Relaxed point defects in WMoCo2B2 (Pmn21)

Each is one defect in a periodic cell, named by the atoms that it adds and removes. Nearby atoms may have rearranged, and its site needn't be the most stable one. Unless it was free, the lattice is the bulk crystal's, which may come from another functional.

Cu in place of one W atom (B24Co24CuMo12W11, net moment 1.1 μB), relaxed in r2SCAN:
72
Lattice="-3.2273 -5.7016 -6.5689 -6.4546 -11.4033 0 -9.6819 0 0" pbc="T T T"
Co -17.753 -16.489 -6.193
Co -14.522 -16.506 -6.189
Co -11.294 -16.49 -6.19
Co -14.524 -10.791 -6.188
Co -11.266 -10.826 -6.183
Co -8.098 -10.829 -6.179
B -17.746 -14.363 -5.746
B -14.523 -14.384 -5.748
B -11.299 -14.365 -5.746
B -14.522 -8.684 -5.738
B -11.291 -8.667 -5.743
B -8.074 -8.667 -5.735
W -16.123 -12.681 -5.419
W -12.923 -12.681 -5.421
Cu -9.685 -12.691 -5.432
W -12.911 -6.974 -5.424
W -9.684 -6.973 -5.422
W -6.451 -6.977 -5.423
Mo -12.9 -9.834 -4.425
Mo -9.684 -9.827 -4.428
Mo -6.461 -9.834 -4.422
Mo -9.687 -4.127 -4.437
Mo -6.452 -4.127 -4.432
Mo -3.223 -4.111 -4.429
B -14.522 -11.532 -4.092
B -11.291 -11.545 -4.108
B -8.071 -11.546 -4.105
B -11.297 -5.83 -4.1
B -8.068 -5.833 -4.101
B -4.84 -5.828 -4.104
Co -14.524 -13.646 -3.662
Co -11.29 -13.635 -3.696
Co -8.073 -13.634 -3.694
Co -11.291 -7.942 -3.663
Co -8.075 -7.939 -3.658
Co -4.838 -7.943 -3.658
Co -16.139 -12.011 -2.898
Co -12.905 -12.011 -2.902
Co -9.681 -11.991 -2.904
Co -12.912 -6.307 -2.909
Co -9.679 -6.305 -2.899
Co -6.455 -6.313 -2.901
B -12.91 -8.43 -2.455
B -6.456 -8.428 -2.462
B -9.699 -2.716 -2.483
B -6.438 -2.71 -2.488
B -3.227 -2.707 -2.473
B -9.679 -8.43 -2.448
W -14.527 -10.13 -2.137
W -11.298 -10.137 -2.138
W -8.062 -10.136 -2.138
W -11.304 -4.427 -2.138
W -8.067 -4.42 -2.148
W -4.834 -4.422 -2.148
Mo -11.297 -7.281 -1.144
Mo -8.077 -7.275 -1.138
Mo -4.832 -7.274 -1.139
Mo -8.068 -1.579 -1.146
Mo -4.836 -1.585 -1.143
Mo -1.619 -1.588 -1.134
B -6.453 -5.551 -0.867
B -12.91 -11.282 -0.821
B -9.68 -11.282 -0.825
B -6.456 -11.271 -0.811
B -9.687 -5.568 -0.819
B -3.225 -5.571 -0.817
Co -12.902 -9.178 -0.387
Co -9.69 -9.178 -0.387
Co -6.455 -9.119 -0.366
Co -9.666 -3.474 -0.378
Co -6.452 -3.465 -0.389
Co -3.245 -3.476 -0.369

Cu in place of one Mo atom (B24Co24CuMo11W12, net moment 1.3 μB), relaxed in r2SCAN:
72
Lattice="-3.2273 -5.7016 -6.5689 -6.4546 -11.4033 0 -9.6819 0 0" pbc="T T T"
Co -17.755 -16.484 -6.159
Co -14.521 -16.5 -6.198
Co -11.285 -16.485 -6.16
Co -14.517 -10.794 -6.195
Co -11.289 -10.791 -6.193
Co -8.07 -10.791 -6.196
B -14.519 -14.372 -5.759
B -17.75 -14.385 -5.743
B -11.287 -14.385 -5.74
B -14.517 -8.67 -5.742
B -11.295 -8.671 -5.747
B -8.065 -8.674 -5.748
W -16.139 -12.684 -5.427
W -12.897 -12.684 -5.426
W -9.68 -12.671 -5.429
W -12.901 -6.962 -5.423
W -9.685 -6.974 -5.415
W -6.448 -6.974 -5.419
Mo -12.907 -9.824 -4.427
Mo -9.68 -9.823 -4.43
Mo -6.448 -9.827 -4.427
Mo -9.654 -4.13 -4.431
Mo -6.475 -4.129 -4.428
Cu -3.227 -4.134 -4.424
B -14.519 -11.539 -4.108
B -11.287 -11.526 -4.105
B -8.07 -11.525 -4.111
B -11.287 -5.809 -4.105
B -8.065 -5.842 -4.097
B -4.842 -5.812 -4.105
Co -11.255 -13.679 -3.674
Co -8.103 -13.681 -3.678
Co -14.52 -13.635 -3.669
Co -11.297 -7.932 -3.664
Co -8.063 -7.95 -3.669
Co -4.834 -7.934 -3.666
Co -16.15 -12.024 -2.918
Co -12.891 -12.022 -2.911
Co -9.676 -12.01 -2.901
Co -12.906 -6.262 -2.929
Co -9.671 -6.324 -2.9
Co -6.458 -6.325 -2.9
B -12.907 -8.427 -2.466
B -9.68 -8.436 -2.457
B -6.449 -8.434 -2.452
B -9.676 -2.725 -2.467
B -6.455 -2.723 -2.465
B -3.222 -2.703 -2.407
W -14.524 -10.138 -2.145
W -11.293 -10.13 -2.136
W -8.06 -10.134 -2.139
W -11.283 -4.424 -2.143
W -8.066 -4.428 -2.138
W -4.845 -4.424 -2.144
Mo -11.3 -7.276 -1.145
Mo -8.069 -7.283 -1.145
Mo -4.826 -7.281 -1.146
Mo -8.074 -1.574 -1.145
Mo -4.834 -1.569 -1.136
Mo -1.604 -1.569 -1.135
B -12.923 -11.26 -0.798
B -9.662 -11.254 -0.795
B -6.451 -11.25 -0.81
B -9.681 -5.571 -0.824
B -6.447 -5.57 -0.832
B -3.225 -5.569 -0.818
Co -12.91 -9.163 -0.385
Co -9.673 -9.16 -0.383
Co -6.45 -9.139 -0.38
Co -9.683 -3.457 -0.38
Co -6.448 -3.455 -0.389
Co -3.222 -3.463 -0.383

Cu in place of one Co atom (B24Co23CuMo12W12), relaxed in r2SCAN:
72
Lattice="-3.2273 -5.7016 -6.5689 -6.4546 -11.4033 0 -9.6819 0 0" pbc="T T T"
Co -17.75 -16.493 -6.19
Co -14.522 -16.498 -6.191
Co -11.297 -16.498 -6.19
Co -14.532 -10.798 -6.195
Co -11.295 -10.789 -6.19
Co -8.059 -10.798 -6.192
B -17.75 -14.379 -5.751
B -11.295 -8.677 -5.753
B -14.52 -14.377 -5.748
B -11.298 -14.374 -5.747
B -14.498 -8.658 -5.701
B -8.093 -8.657 -5.699
W -16.135 -12.674 -5.428
W -12.912 -12.668 -5.426
W -9.68 -12.672 -5.423
W -12.902 -6.967 -5.421
W -9.689 -6.967 -5.419
W -6.455 -6.969 -5.413
Mo -12.91 -9.824 -4.429
Mo -9.681 -9.827 -4.428
Mo -6.454 -9.821 -4.395
Mo -9.679 -4.121 -4.43
Mo -6.457 -4.123 -4.428
Mo -3.227 -4.119 -4.43
B -14.523 -11.535 -4.101
B -11.297 -11.53 -4.104
B -8.066 -11.535 -4.103
B -11.297 -5.83 -4.104
B -8.071 -5.83 -4.099
B -4.836 -5.834 -4.104
Co -14.523 -13.64 -3.669
Co -11.306 -13.641 -3.669
Co -8.058 -13.642 -3.667
Co -11.292 -7.941 -3.67
Co -8.072 -7.937 -3.662
Co -4.84 -7.938 -3.661
Co -16.136 -12.012 -2.905
Co -12.909 -12.011 -2.906
Co -9.682 -12.011 -2.907
Co -12.907 -6.315 -2.911
Co -9.683 -6.309 -2.905
Co -6.456 -6.311 -2.906
B -12.907 -8.433 -2.465
B -9.681 -8.436 -2.463
B -6.458 -8.424 -2.457
B -9.675 -2.731 -2.464
B -6.461 -2.731 -2.465
B -3.228 -2.713 -2.502
W -11.282 -4.441 -2.156
W -4.856 -4.443 -2.157
W -14.522 -10.132 -2.138
W -11.295 -10.134 -2.14
W -8.07 -10.134 -2.141
W -8.068 -4.429 -2.135
Mo -4.861 -1.57 -1.158
Mo -1.595 -1.57 -1.158
Mo -11.291 -7.285 -1.148
Mo -8.071 -7.281 -1.144
Mo -4.843 -7.284 -1.144
Mo -8.067 -1.581 -1.144
B -3.227 -5.624 -0.852
B -12.909 -11.275 -0.817
B -9.683 -11.282 -0.818
B -6.454 -11.276 -0.817
B -9.679 -5.571 -0.821
B -6.457 -5.574 -0.819
Co -12.906 -9.166 -0.383
Co -9.68 -9.167 -0.382
Co -6.46 -9.167 -0.383
Co -9.699 -3.464 -0.384
Co -6.436 -3.464 -0.383
Cu -3.228 -3.446 -0.377

Cu in place of one B atom (B23Co24CuMo12W12), relaxed in r2SCAN:
72
Lattice="-3.2273 -5.7016 -6.5689 -6.4546 -11.4033 0 -9.6819 0 0" pbc="T T T"
Co -17.74 -16.49 -6.194
Co -14.521 -16.491 -6.19
Co -11.307 -16.492 -6.197
Co -14.502 -10.802 -6.179
Co -11.299 -10.795 -6.187
Co -8.084 -10.813 -6.173
B -17.74 -14.372 -5.766
B -11.306 -14.378 -5.768
B -14.522 -14.373 -5.749
B -14.517 -8.673 -5.735
B -11.295 -8.671 -5.741
B -8.075 -8.678 -5.737
W -16.117 -12.66 -5.438
W -12.923 -12.671 -5.434
W -9.686 -12.69 -5.4
W -12.905 -6.972 -5.422
W -9.683 -6.973 -5.424
W -6.458 -6.972 -5.43
Mo -3.229 -4.155 -4.497
Mo -12.911 -9.819 -4.424
Mo -9.685 -9.818 -4.432
Mo -6.449 -9.83 -4.41
Mo -9.67 -4.126 -4.431
Mo -6.465 -4.129 -4.432
B -14.521 -11.526 -4.104
B -11.31 -11.518 -4.115
B -8.056 -11.519 -4.108
B -11.292 -5.827 -4.104
B -8.068 -5.837 -4.107
B -4.845 -5.83 -4.108
Co -7.961 -13.612 -3.754
Co -14.522 -13.644 -3.662
Co -11.402 -13.615 -3.75
Co -11.301 -7.933 -3.669
Co -8.066 -7.949 -3.677
Co -4.837 -7.928 -3.671
Co -16.118 -11.995 -2.894
Co -12.926 -11.991 -2.901
Co -9.685 -11.94 -2.922
Co -12.91 -6.296 -2.907
Co -9.669 -6.329 -2.916
Co -6.467 -6.328 -2.914
B -12.91 -8.422 -2.464
B -9.683 -8.432 -2.465
B -6.452 -8.429 -2.462
Cu -3.227 -2.797 -2.448
B -9.671 -2.732 -2.447
B -6.465 -2.734 -2.45
W -14.518 -10.121 -2.137
W -11.299 -10.122 -2.137
W -8.07 -10.125 -2.134
W -11.213 -4.488 -2.119
W -4.924 -4.492 -2.118
W -8.068 -4.439 -2.138
Mo -11.298 -7.281 -1.15
Mo -8.068 -7.286 -1.149
Mo -4.838 -7.28 -1.144
Mo -8.065 -1.576 -1.137
Mo -4.893 -1.553 -1.122
Mo -1.565 -1.552 -1.122
B -12.913 -11.257 -0.818
B -9.688 -11.288 -0.826
B -6.445 -11.257 -0.809
B -9.664 -5.589 -0.809
B -6.472 -5.598 -0.79
B -3.227 -5.55 -0.831
Co -12.903 -9.159 -0.384
Co -9.688 -9.166 -0.386
Co -6.455 -9.165 -0.385
Co -9.675 -3.461 -0.376
Co -6.46 -3.467 -0.377
Co -3.23 -3.498 -0.271
